Relaxed crystal structures

ZrNi2Si2 (P4/nmm), no spin, relaxed in r2SCAN:
{"group": "P4/nmm", "origin": 2, "cell": {"a": 3.823, "c": 9.241}, "sites": [["Zr", "2c", 0.25, 0.25, 0.252], ["Ni", "2a", 0.75, 0.25, 0], ["Ni", "2c", 0.25, 0.25, 0.6264], ["Si", "2b", 0.75, 0.25, 0.5], ["Si", "2c", 0.25, 0.25, 0.8671]]}

ThPd2Si2 (I4/mmm), relaxed in r2SCAN:
{"group": "I4/mmm", "cell": {"a": 4.224, "c": 10.006}, "sites": [["Th", "2a", 0, 0, 0], ["Pd", "4d", 0, 0.5, 0.25], ["Si", "4e", 0, 0, 0.3815]]}

CePdCuSi2 (I-4m2), relaxed in r2SCAN:
{"group": "I-4m2", "cell": {"a": 4.143, "c": 9.961}, "sites": [["Ce", "2a", 0, 0, 0], ["Pd", "2c", 0, 0.5, 0.25], ["Cu", "2d", 0, 0.5, 0.75], ["Si", "4e", 0, 0, 0.3806]]}

DyPdAuSi2 (I-4m2), relaxed in r2SCAN:
{"group": "I-4m2", "cell": {"a": 4.155, "c": 10.129}, "sites": [["Dy", "2a", 0, 0, 0], ["Pd", "2c", 0, 0.5, 0.25], ["Au", "2d", 0, 0.5, 0.75], ["Si", "4e", 0, 0, 0.3869]]}

YNiCuSi2 (I-4m2), relaxed in r2SCAN:
{"group": "I-4m2", "cell": {"a": 3.956, "c": 9.682}, "sites": [["Y", "2a", 0, 0, 0], ["Ni", "2c", 0, 0.5, 0.25], ["Cu", "2d", 0, 0.5, 0.75], ["Si", "4e", 0, 0, 0.3767]]}

LaNiCuSi2 (I-4m2), relaxed in r2SCAN:
{"group": "I-4m2", "cell": {"a": 4.137, "c": 9.704}, "sites": [["La", "2a", 0, 0, 0], ["Ni", "2c", 0, 0.5, 0.25], ["Cu", "2d", 0, 0.5, 0.75], ["Si", "4e", 0, 0, 0.371]]}
